Relaxed structures: amorphous SiO2/HfO2 with an oxide layer of 75% Po and 25% Sr

Each slab has the added oxide between SiO2 below and HfO2 above. Learned potentials melted, quenched and relaxed it. DFT then relaxed only its middle, for up to 12 steps.

A slab (Hf24O110Po6Si24Sr2), relaxed in r2SCAN:
166
Lattice="10.5 0 0 0 10.5 0 0 0 30" pbc="T T F"
O 2.688 8.373 5.428
O 8.114 7.74 5.525
O 5.634 8.903 5.467
O 0.233 7.231 5.749
O 8.917 5.226 5.76
O 9.83 2.774 5.972
O 2.514 5.866 6.097
Si 4.132 8.754 6.129
O 1.936 1.716 6.248
O 7.098 3.295 6.176
Si 9.237 6.753 6.187
Si 1.753 7.309 6.275
Si 7.04 8.724 6.271
O 4.581 2.198 6.437
O 4.945 4.82 6.418
Si 8.638 3.799 6.473
O 7.721 10.191 6.49
O 3.812 10.216 6.737
O 10.269 0.332 6.844
Si 0.407 1.832 6.799
Si 5.612 3.394 6.841
Si 3.354 1.25 6.949
Si 3.883 5.871 6.992
O 4.424 7.41 7.017
Si 8.854 0.055 7.603
O 9.16 6.843 7.81
O 6.888 8.104 7.793
O 1.863 7.658 7.894
O 8.757 3.938 8.1
O 0.353 2.418 8.338
O 5.71 3.415 8.445
O 3.043 1.366 8.517
O 8.46 1.379 8.453
O 3.432 5.638 8.547
O 9.001 9.326 8.648
Si 8.254 7.881 8.665
Si 9.342 2.672 8.931
Si 2.546 6.866 9.172
Si 5.425 3.17 10.015
O 3.461 7.916 9.986
Si 2.933 1.807 10.052
O 1.455 6.195 10.136
O 7.8 7.413 10.105
O 3.824 3.138 10.286
O 5.986 1.65 10.45
O 9.492 2.839 10.527
O 1.472 1.99 10.643
O 3.617 0.607 10.906
O 6.041 4.366 10.903
O 5.477 9.336 10.98
O 9.616 6.074 11.248
Si 5.212 0.438 11.265
Si 4.344 8.153 11.327
Si 0.341 2.766 11.512
Si 0.673 5.83 11.5
Si 8.378 7.053 11.585
O 4.891 6.677 11.783
O 0.864 4.255 11.856
Si 5.89 5.439 12.161
O 7.325 6.13 12.374
O 8.71 8.404 12.372
Po 9.612 10.341 12.421
O 3.386 8.748 12.499
O 1.17 6.806 12.67
O 0.031 1.835 12.775
O 5.328 0.723 12.854
O 5.602 4.504 13.475
O 0.653 9.371 13.46
O 8.213 0.524 13.615
Po 3.364 10.448 13.642
Po 7.135 2.827 13.729
Si 0.838 7.775 13.928
O 8.652 3.716 14.652
O 10.008 7.228 14.656
O 4.646 9.403 14.825
O 2.142 7.606 14.867
O 6.152 2.203 15.307
O 7.398 7.046 15.532
Sr 6.886 10.163 15.506
O 2.418 10.319 15.476
O 1.701 3.785 15.732
O 4.539 6.768 15.691
Sr 4.219 4.255 15.784
Po 10.333 3.413 16.185
Po 3.26 8.559 16.247
O 9.166 9.731 16.23
Si 6.001 6.878 16.416
Po 9.216 7.243 16.523
O 10.145 5.353 16.862
O 0.508 1.182 17.083
O 6.116 5.398 17.108
O 5.941 8.383 17.117
Si 10.424 10.162 17.12
O 0.917 8.829 17.159
O 10.242 3.389 18.669
O 4.95 3.318 18.791
O 7.598 6.982 18.83
O 10.062 10.127 18.754
O 4.93 10.469 18.835
O 7.454 3.304 18.931
O 2.19 3.39 18.897
O 2.256 6.847 18.901
O 7.413 10.447 18.911
O 5.049 6.861 19.032
O 10.265 6.912 18.959
O 2.124 10.379 19.036
Hf 0.993 1.682 19.139
Hf 0.906 5.149 19.214
Hf 6.153 5.074 19.155
Hf 6.13 8.664 19.185
Hf 6.136 1.635 19.325
Hf 0.967 8.555 19.331
Hf 3.573 3.374 20.413
Hf 8.826 3.354 20.371
Hf 3.619 6.857 20.445
Hf 8.813 6.891 20.43
Hf 8.773 10.337 20.421
Hf 3.582 10.402 20.435
O 9.963 1.587 20.468
O 9.972 5.064 20.613
O 4.704 5.056 20.658
O 4.699 8.681 20.65
O 9.975 8.654 20.746
O 4.733 1.652 20.753
O 7.456 5.151 20.819
O 7.451 1.617 20.908
O 2.195 1.672 20.866
O 2.156 5.123 20.853
O 2.231 8.583 20.914
O 7.436 8.633 20.857
O 3.338 3.383 22.553
O 8.59 3.375 22.556
O 3.345 6.875 22.553
O 8.593 6.878 22.553
O 3.343 10.373 22.556
O 8.593 10.375 22.555
O 6.064 3.376 22.75
O 0.82 6.878 22.745
O 6.067 10.375 22.747
O 0.814 3.376 22.751
O 6.069 6.878 22.753
O 0.817 10.377 22.751
Hf 1.93 1.627 23.04
Hf 7.181 1.627 23.039
Hf 1.932 5.127 23.037
Hf 7.18 5.126 23.039
Hf 1.936 8.627 23.039
Hf 7.185 8.627 23.04
Hf 4.593 3.377 24.137
Hf 9.844 3.375 24.139
Hf 4.598 6.876 24.139
Hf 9.851 6.876 24.135
Hf 4.601 10.374 24.137
Hf 9.848 10.374 24.139
O 3.304 1.632 24.508
O 8.553 1.627 24.512
O 3.301 5.129 24.514
O 8.553 5.129 24.51
O 3.309 8.626 24.513
O 8.559 8.628 24.513
O 0.493 1.625 24.566
O 5.744 1.625 24.562
O 0.494 5.127 24.561
O 5.743 5.125 24.564
O 0.5 8.625 24.562
O 5.75 8.628 24.565

A slab (Hf24O110Po6Si24Sr2), relaxed in r2SCAN:
166
Lattice="10.5 0 0 0 10.5 0 0 0 30" pbc="T T F"
O 8.064 9.692 5.369
O 6.904 7.275 5.61
O 8.141 2.042 5.81
O 1.685 6.778 5.88
O 9.667 7.594 5.884
O 1.143 9.414 5.874
O 4.306 6.373 6.006
Si 8.178 8.204 6.074
O 1.596 1.596 6.188
O 2.412 4.269 6.248
Si 8.206 0.493 6.364
Si 0.683 7.931 6.408
Si 2.838 5.842 6.533
O 10.346 3.455 6.562
Si 5.647 7.048 6.662
Si 0.858 0.258 6.755
Si 1.409 3.101 6.821
O 9.749 0.4 6.878
Si 8.802 3.103 6.887
O 8.108 4.556 7.061
O 5.395 8.51 7.391
O 6.993 0.261 7.458
O 7.948 8.412 7.695
O 6.148 6.028 7.81
O 0.767 7.976 8.038
O 2.857 6.079 8.127
Si 6.639 9.309 8.127
O 8.52 2.298 8.283
O 1.36 10.481 8.278
O 1.627 2.932 8.408
Si 7.375 5.182 8.379
O 3.972 3.834 9.112
Si 0.899 9.18 9.129
O 6.852 3.969 9.313
O 8.311 6.105 9.327
Si 3.445 5.368 9.448
Si 7.913 2.812 9.721
Si 2.553 3.228 9.692
O 6.283 9.416 9.688
O 9.943 9.445 9.734
O 4.4 6.342 10.231
O 1.904 8.722 10.313
O 2.183 4.723 10.38
O 7.166 1.601 10.463
O 2.6 2.056 10.771
O 8.964 3.399 10.822
O 4.106 10.404 10.829
Si 8.12 6.471 10.9
Si 5.449 9.532 11.079
O 8.208 8.058 11.159
Si 9.375 9.144 11.202
O 6.691 6.008 11.463
Si 3.222 0.912 11.748
O 9.353 5.795 11.719
Si 5.141 6.496 11.699
O 8.883 0.035 11.759
O 5.204 8.134 11.807
Si 7.543 0.882 11.861
Si 1.639 8.936 11.904
Si 9.305 4.234 12.209
O 0.059 8.653 12.175
O 6.265 10.444 12.162
O 1.952 0.009 12.289
O 4.395 5.716 12.837
O 0.164 3.753 12.884
O 2.37 7.979 12.94
O 3.993 1.519 13.018
O 7.924 1.859 13.049
Sr 2.057 5.466 13.046
O 8.096 4.313 13.363
Si 7.758 2.957 14.223
Hf 5.166 0.903 14.567
O 6.236 2.793 14.737
O 4.113 9.649 14.686
O 6.878 10.344 14.671
Po 0.477 2.457 14.961
Po 2.19 9.137 14.951
O 1.58 4.063 15.349
O 9.865 6.265 15.316
O 8.95 2.844 15.366
Po 7.823 6.572 15.483
O 2.772 7.293 15.53
O 9.432 10.246 15.81
Si 7.832 10.057 15.934
O 5.63 6.337 16.114
O 4.214 1.558 16.171
Sr 4.724 4.009 16.281
O 7.537 8.431 16.345
O 0.903 1.579 16.769
Po 0.919 6.284 16.759
Po 4.537 7.858 16.902
O 0.546 8.222 16.891
O 2.399 9.944 16.934
O 7.215 0.468 17.093
O 8.069 6.119 17.397
O 6.768 3.614 17.46
Hf 0.132 10.206 17.507
Hf 3.461 0.956 17.979
O 3.577 6.621 18.151
Hf 7.363 1.852 18.489
O 5.709 8.777 18.508
O 9.089 9.067 18.506
O 9.426 1.067 18.62
O 0.534 5.693 18.663
O 5.299 1.177 18.767
Hf 7.542 7.829 18.791
O 3.111 2.67 18.941
Hf 7.361 4.836 18.973
O 8.805 3.394 19.166
O 5.98 6.277 19.339
O 3.415 10.046 19.538
O 0.82 10.149 19.503
O 8.627 6.373 19.788
Po 0.039 2.778 19.924
O 6.348 3.381 19.927
O 7.333 0.717 20.188
Hf 4.123 6.583 20.167
O 2.074 7.374 20.345
Hf 5.604 10.024 20.308
Hf 9.067 10.074 20.289
Hf 4.552 2.864 20.373
Hf 0.065 6.452 20.46
O 7.389 8.8 20.496
Hf 2.017 9.303 20.789
O 4.108 4.763 20.968
O 9.884 1.317 21.128
O 10.27 4.556 21.067
O 4.527 8.306 21.083
O 10.166 8.376 21.081
O 4.593 1.091 21.205
O 6.045 2.948 22.738
O 0.789 2.952 22.73
O 0.794 6.447 22.729
O 6.045 6.442 22.734
O 0.789 9.945 22.729
O 6.039 9.951 22.736
O 3.515 2.948 22.923
O 8.765 2.952 22.934
O 3.517 6.448 22.931
O 8.766 6.451 22.926
O 8.759 9.948 22.921
O 3.513 9.95 22.931
Hf 4.63 1.2 23.221
Hf 9.875 1.198 23.209
Hf 4.632 4.697 23.217
Hf 9.88 4.702 23.215
Hf 4.628 8.199 23.218
Hf 9.879 8.201 23.211
Hf 2.042 2.947 24.314
Hf 7.293 2.949 24.324
Hf 2.041 6.447 24.317
Hf 7.295 6.448 24.319
Hf 2.039 9.947 24.316
Hf 7.293 9.947 24.318
O 0.742 1.198 24.682
O 3.184 1.202 24.742
O 5.995 1.202 24.697
O 8.437 1.194 24.738
O 0.744 4.703 24.692
O 3.186 4.694 24.737
O 5.996 4.698 24.696
O 8.439 4.703 24.742
O 0.746 8.2 24.686
O 3.187 8.197 24.742
O 5.998 8.197 24.688
O 8.44 8.2 24.739

A slab (Hf24O110Po6Si24Sr2), relaxed in r2SCAN:
166
Lattice="10.5 0 0 0 10.5 0 0 0 30" pbc="T T F"
O 3.106 8.949 5.46
O 0.48 10.253 5.489
O 5.95 8.423 5.611
O 4.925 0.256 5.941
O 8.492 9.428 6.048
Si 4.584 9.181 6.138
O 8.967 1.576 6.189
Si 1.683 9.349 6.183
O 7.892 6.78 6.286
Si 9.61 0.079 6.367
Si 7.364 8.308 6.455
O 0.907 7.991 6.576
O 6.48 2.259 6.704
O 8.209 4.13 6.88
O 10.202 5.732 6.999
Si 5.309 1.259 7.145
Si 8.014 2.541 7.111
Si 8.597 5.654 7.23
O 3.987 2.076 7.513
O 2.145 10.183 7.495
Si 0.682 6.831 7.655
O 4.511 8.769 7.732
O 10.131 0.107 7.925
O 2.105 6.207 8.026
O 7.072 8.589 8.039
O 5.833 0.377 8.407
Si 1.116 0.447 8.488
O 1.533 2.036 8.473
O 8.243 2.182 8.683
Si 3.064 2.583 8.711
Si 5.747 9.278 8.677
O 3.358 4.165 8.779
O 8.265 6.064 8.78
O 0.012 7.313 9.059
Si 2.675 5.5 9.346
Si 9.063 7.074 9.763
O 3.825 6.394 10.049
O 8.45 8.539 10.001
O 1.126 10.436 10.054
Si 8.728 2.144 10.208
O 3.629 2.202 10.245
O 1.364 4.986 10.21
O 5.47 8.96 10.204
O 10.267 2.714 10.27
O 8.484 0.629 10.738
O 6.404 5.42 10.743
O 7.819 3.169 11.068
Si 0.717 3.759 11.072
Si 4.922 5.885 11.16
O 9.058 6.347 11.216
Si 8.491 9.58 11.222
Si 0.834 10.128 11.646
Si 3.58 3.037 11.668
O 4.155 4.571 11.743
Si 5.631 8.74 11.794
O 1.973 3.195 11.926
O 9.935 9.307 11.911
Po 7.937 4.891 12.09
O 5.228 7.184 12.122
O 7.18 9.18 12.134
O 10.214 4.321 12.222
O 2.039 9.215 12.245
O 0.562 1.02 12.453
O 4.611 9.626 12.662
O 4.313 2.317 12.892
Si 3.173 9.356 13.43
O 8.737 1.921 13.678
Si 10.3 1.424 13.842
Po 0.587 4.949 14.131
O 2.694 0.215 14.171
Si 4.845 2.43 14.442
O 9.157 5.211 14.381
O 0.759 7.111 14.423
O 3.446 8.187 14.515
O 0.513 2.704 14.633
O 5.786 1.157 14.687
O 5.614 3.873 14.674
O 10.189 0.129 14.834
Po 7.752 0.443 15.038
O 5.843 6.452 15.351
O 3.593 2.42 15.495
Po 9.976 8.045 15.692
Po 5.46 8.472 15.722
Po 2.4 0.876 16.045
Sr 8.853 3.324 15.969
Si 5.661 4.929 15.983
O 0.498 5.027 16.448
Sr 2.636 6.854 16.55
O 0.841 9.047 16.681
O 7.266 9.191 16.703
O 3.878 10.166 16.657
O 7.016 4.515 16.788
O 4.242 4.842 16.766
O 0.203 6.361 16.917
O 4.775 7.968 17.53
O 9.25 3.027 18.383
O 2.163 3.061 18.443
O 9.316 8.252 18.416
O 2.152 0.337 18.52
O 9.296 0.291 18.52
O 5.669 2.945 18.544
O 2.231 5.569 18.634
O 2.221 8.292 18.617
O 5.763 0.012 18.699
O 9.14 5.453 18.708
Hf 3.876 9.581 18.741
Hf 7.649 9.6 18.698
Hf 3.969 4.222 18.804
O 5.704 5.495 18.785
Hf 0.462 4.284 18.891
Hf 7.379 4.262 18.889
Hf 0.484 9.431 18.875
O 7.304 8.018 19.908
Hf 9.223 1.669 20.049
Hf 5.705 1.592 20.056
Hf 2.197 1.701 20.073
Hf 2.244 6.913 20.133
Hf 9.179 6.894 20.052
Hf 5.681 6.83 20.196
O 4.113 8.066 20.162
O 0.441 2.838 20.32
O 3.933 2.77 20.304
O 7.479 2.768 20.288
O 0.433 8.027 20.349
O 0.472 0.269 20.517
O 3.892 0.268 20.489
O 7.564 0.258 20.503
O 0.476 5.527 20.529
O 3.912 5.505 20.57
O 7.469 5.542 20.606
O 2.208 1.416 22.211
O 5.709 1.416 22.215
O 9.21 1.417 22.215
O 2.211 6.668 22.22
O 5.71 6.664 22.218
O 9.213 6.668 22.217
O 2.213 4.14 22.41
O 5.712 4.137 22.411
O 9.213 4.141 22.415
O 2.213 9.389 22.413
O 5.713 9.387 22.409
O 9.211 9.389 22.411
Hf 0.461 0.003 22.696
Hf 3.963 0.001 22.695
Hf 7.463 0.003 22.698
Hf 0.462 5.255 22.702
Hf 3.963 5.254 22.7
Hf 7.462 5.253 22.699
Hf 2.212 2.665 23.797
Hf 5.711 2.665 23.801
Hf 9.212 2.665 23.8
Hf 2.211 7.918 23.805
Hf 5.712 7.916 23.801
Hf 9.211 7.917 23.802
O 0.461 1.37 24.168
O 3.961 1.37 24.166
O 7.463 1.369 24.172
O 0.464 3.811 24.224
O 3.962 3.811 24.225
O 7.46 3.811 24.227
O 0.461 6.622 24.176
O 3.963 6.62 24.173
O 7.462 6.621 24.171
O 0.461 9.064 24.224
O 3.963 9.062 24.225
O 7.46 9.062 24.226

A slab (Hf24O110Po6Si24Sr2), relaxed in r2SCAN:
166
Lattice="10.5 0 0 0 10.5 0 0 0 29" pbc="T T F"
O 5.563 3.87 5.059
O 8.309 4.967 5.073
O 2.836 3.386 5.293
O 0.028 6.51 5.332
O 0.514 9.245 5.448
O 0.252 3.848 5.556
O 1.137 1.319 5.75
Si 7.028 4.199 5.761
Si 9.777 5.136 5.795
Si 4.324 3.213 5.935
O 6.629 0.207 5.953
O 9.182 0.542 5.972
O 7.637 2.713 5.969
Si 1.472 2.885 6.029
O 4.456 1.588 6.064
O 4.326 9.26 6.112
Si 0.607 7.782 6.162
Si 0.201 0.11 6.283
Si 5.103 0.162 6.505
Si 7.81 1.194 6.468
O 2.194 7.564 6.481
O 6.644 5.121 7.056
Si 3.623 8.075 7.051
O 4.559 6.758 7.265
O 4.365 4.037 7.357
O 9.522 5.233 7.382
O 10.154 7.907 7.486
O 1.792 2.909 7.621
Si 5.218 5.362 7.824
O 0.399 10.289 7.905
O 5.194 0.178 8.113
O 7.838 1.337 8.07
O 3.38 8.829 8.477
Si 10.381 8.952 8.718
Si 9.184 5.204 8.97
O 2.883 0.834 9.145
Si 2.258 2.357 9.1
Si 4.007 10.18 9.096
O 8.644 3.669 9.248
Si 7.682 2.38 9.292
O 5.211 5.255 9.409
O 9.025 9.47 9.488
O 6.13 2.784 9.566
O 8.104 6.219 9.598
O 3.465 3.234 9.778
O 0.079 5.525 9.809
O 0.75 8.143 9.84
O 0.93 2.438 9.987
Si 4.945 3.79 10.073
O 8.238 1.451 10.494
O 4.662 9.783 10.525
Si 0.43 6.812 10.764
Si 8.532 10.355 10.752
O 6.131 7.484 11.159
O 7.159 9.814 11.391
Si 5.738 9.013 11.526
O 5.142 4.099 11.63
O 1.71 6.442 11.723
O 9.659 7.146 11.745
Po 0.074 1.902 11.831
Po 7.74 6.362 11.79
O 9.668 10.49 11.892
O 1.667 0.812 12.122
Po 3.605 0.622 12.898
O 5.112 9.273 12.975
Si 4.531 4.027 13.136
O 3.535 2.758 13.166
Si 2.108 6.133 13.286
O 3.59 5.377 13.441
O 7.67 7.367 13.609
O 7.804 2.115 13.808
O 0.348 2.607 13.847
O 5.999 4.221 13.939
O 0.889 5.254 13.918
O 8.854 4.424 14.076
O 2.255 7.557 14.06
Po 7.227 0.159 14.236
O 5.195 1.151 14.193
Si 7.462 3.57 14.512
Si 10.448 4.046 14.527
O 2.556 10.297 14.529
O 9.19 9.998 14.851
Si 2.351 8.75 15.2
Po 9.09 7.97 15.278
Sr 5.425 6.647 15.67
Sr 0.49 1.063 15.902
O 0.885 8.857 15.937
O 7.245 8.46 15.964
O 6.846 0.781 16.081
O 4.06 3.158 16.084
O 7.311 3.682 16.075
O 0.183 3.769 16.068
O 3.676 8.491 16.088
Po 4.772 1.278 16.263
O 9.232 7.643 17.473
O 1.976 2.345 17.791
O 9.16 2.34 17.835
O 5.648 2.293 17.878
O 5.505 4.919 17.862
O 5.552 7.616 17.881
O 9.154 10.097 17.928
O 2.091 10.186 17.904
O 2.115 4.89 17.97
O 9.069 4.888 17.986
O 2.091 7.633 18.041
O 5.532 10.109 18
Hf 3.748 3.645 18.137
Hf 7.438 3.569 18.111
Hf 7.322 8.895 18.109
Hf 0.33 3.639 18.176
Hf 0.422 8.82 18.221
Hf 3.809 8.765 18.277
Hf 2.071 1.025 19.438
Hf 9.115 1.001 19.425
Hf 5.596 6.199 19.432
Hf 9.092 6.219 19.448
Hf 5.621 0.978 19.52
Hf 2.092 6.224 19.489
O 7.441 7.408 19.474
O 3.833 2.137 19.556
O 7.366 2.131 19.633
O 0.334 2.148 19.689
O 0.241 7.39 19.653
O 3.874 7.354 19.744
O 3.861 4.848 19.898
O 0.348 4.863 19.894
O 7.305 4.859 19.864
O 0.376 10.09 19.878
O 3.814 10.099 19.909
O 7.334 10.093 19.854
O 2.085 0.736 21.565
O 5.59 0.733 21.564
O 9.088 0.737 21.565
O 2.094 5.986 21.578
O 5.593 5.985 21.578
O 9.096 5.99 21.584
O 2.089 3.459 21.77
O 5.592 3.458 21.767
O 9.092 3.462 21.773
O 2.094 8.706 21.762
O 5.592 8.704 21.763
O 9.093 8.709 21.77
Hf 0.344 9.824 22.047
Hf 3.843 9.822 22.044
Hf 7.341 9.822 22.049
Hf 0.342 4.577 22.066
Hf 3.842 4.574 22.058
Hf 7.341 4.576 22.064
Hf 2.088 1.984 23.153
Hf 5.59 1.984 23.151
Hf 9.089 1.984 23.154
Hf 2.095 7.239 23.16
Hf 5.593 7.238 23.161
Hf 9.095 7.241 23.167
O 0.337 0.689 23.522
O 3.84 0.691 23.516
O 7.338 0.689 23.521
O 0.35 5.943 23.541
O 3.845 5.942 23.533
O 7.343 5.943 23.538
O 0.339 3.131 23.587
O 3.84 3.132 23.582
O 7.338 3.131 23.586
O 0.347 8.387 23.58
O 3.843 8.387 23.581
O 7.341 8.386 23.582

A slab (Hf24O110Po6Si24Sr2), relaxed in r2SCAN:
166
Lattice="10.5 0 0 0 10.5 0 0 0 30" pbc="T T F"
O 8.124 0.929 5.484
O 7.974 6.078 5.628
O 9.106 3.44 5.685
O 7.489 8.835 5.702
O 5.513 0.102 5.798
O 0.269 1.223 5.756
Si 9.298 1.867 6.123
Si 7.098 10.354 6.146
O 2.879 0.58 6.297
O 4.642 2.486 6.389
Si 8.251 4.642 6.407
O 5.643 7.14 6.422
Si 7.268 7.373 6.382
O 6.774 4.021 6.607
O 4.247 4.987 6.644
O 1.047 9.253 6.561
Si 1.318 0.357 6.677
Si 4.408 0.924 6.681
O 2.831 7.26 6.741
Si 5.257 3.793 7.076
Si 4.265 6.544 7.064
Si 1.547 7.996 7.467
O 9.171 1.807 7.743
O 0.276 7.023 7.75
O 7.22 0.104 7.758
O 9.016 5.047 7.796
O 8.074 7.434 7.815
O 1.049 0.831 8.214
O 4.71 0.629 8.271
Si 9.333 6.546 8.37
O 5.75 8.758 8.575
O 5.366 3.629 8.688
O 4.401 6.579 8.686
Si 6.03 10.327 8.812
Si 10.263 1.562 8.895
O 2.059 8.61 8.875
O 2.837 3.448 9.248
O 0.226 2.99 9.485
Si 5.023 7.768 9.6
Si 4.345 3.261 9.901
O 9.296 6.729 9.982
O 9.815 0.579 10.093
O 6.518 0.068 10.319
Si 1.553 3.445 10.27
O 4.349 1.68 10.418
Si 2.381 8.678 10.436
O 3.991 8.653 10.507
O 6.1 7.187 10.625
O 1.312 4.949 10.767
O 1.632 9.97 11.04
O 7.142 2.494 11.078
O 4.762 4.181 11.162
O 1.977 7.377 11.318
Si 0.053 10.306 11.311
Po 6.819 4.503 11.526
Si 9.328 7.371 11.493
O 9.799 8.904 11.475
Si 6.447 1.117 11.573
O 1.771 2.488 11.566
O 4.813 1.483 11.784
Si 1.31 6.026 11.946
Si 6.339 7.361 12.241
O 10.298 6.402 12.344
O 7.952 7.326 12.303
O 0.02 0.793 12.605
O 5.758 5.982 12.846
O 5.633 8.603 12.931
O 7.008 0.497 12.951
Si 1.151 1.915 12.951
O 7.763 4.174 13.231
O 2.153 5.614 13.265
O 0.498 3.154 13.807
Po 3.469 7.347 13.778
O 2.229 1.204 13.916
O 4.819 1.277 14.205
O 1.727 8.202 14.305
Hf 5.864 10.099 14.413
Si 3.453 1.782 14.817
O 3.266 3.435 14.806
Po 6.91 3.336 15.069
O 9.609 8.685 15.233
O 4.305 8.866 15.19
Po 1.469 4.165 15.28
O 3.691 6.48 15.606
O 8.66 2.959 15.937
Sr 9.122 0.504 16.044
O 6.501 5.072 16.01
Po 7.609 7.716 16.102
O 6.405 0.272 16.172
Po 0.82 8.23 16.187
O 3.456 1.349 16.365
O 1.139 10.193 16.407
Si 4.235 7.804 16.526
O 1.065 2.763 16.688
O 5.971 2.754 16.904
O 5.684 7.778 17.147
O 2.981 8.2 17.458
O 8.218 9.172 17.473
Hf 1.881 1.133 17.692
Hf 5.299 1.081 17.763
Hf 5.821 4.548 17.974
Sr 9.506 3.657 18.285
O 4.19 5.531 18.424
O 0.292 5.581 18.39
O 7.131 6.015 18.436
O 3.509 0.157 18.546
O 10.412 0.574 18.505
O 4.483 2.784 18.808
O 0.502 8.399 18.821
O 6.746 0.794 19.114
Hf 9.233 9.195 19.152
O 7.228 3.735 19.394
Hf 2.746 8.888 19.47
O 1.853 2.08 19.577
Hf 0.195 6.491 20.031
O 4.42 8.107 20.025
O 8.818 7.479 20.07
Hf 7.528 5.783 20.302
Hf 3.895 6.17 20.271
O 9.318 2.404 20.447
O 2.083 7.12 20.356
Hf 0.282 1.131 20.463
Hf 7.287 2.042 20.534
Hf 3.651 2.728 20.572
O 2.659 4.486 20.799
O 9.311 5.045 20.808
O 1.927 10.14 20.834
O 9.231 10.233 20.848
O 5.63 5.246 20.881
O 5.513 2.432 21.219
O 0.406 0.942 22.494
O 3.906 0.949 22.491
O 7.406 0.949 22.493
O 0.41 6.192 22.498
O 3.907 6.2 22.495
O 7.406 6.201 22.498
O 0.408 3.666 22.688
O 3.907 3.674 22.691
O 7.41 3.675 22.686
O 0.407 8.916 22.679
O 3.908 8.923 22.693
O 7.406 8.923 22.691
Hf 2.157 4.787 22.98
Hf 5.658 4.792 22.976
Hf 9.16 4.79 22.979
Hf 2.156 10.036 22.972
Hf 5.656 10.04 22.978
Hf 9.157 10.038 22.973
Hf 0.406 2.199 24.079
Hf 3.906 2.201 24.076
Hf 7.407 2.205 24.075
Hf 0.407 7.453 24.077
Hf 3.906 7.451 24.082
Hf 7.406 7.455 24.082
O 2.155 0.906 24.444
O 5.654 0.911 24.447
O 9.156 0.908 24.446
O 2.155 3.348 24.509
O 5.659 3.352 24.501
O 9.157 3.351 24.506
O 2.159 6.159 24.452
O 5.655 6.161 24.45
O 9.157 6.161 24.451
O 2.152 8.601 24.503
O 5.657 8.603 24.51
O 9.16 8.603 24.502
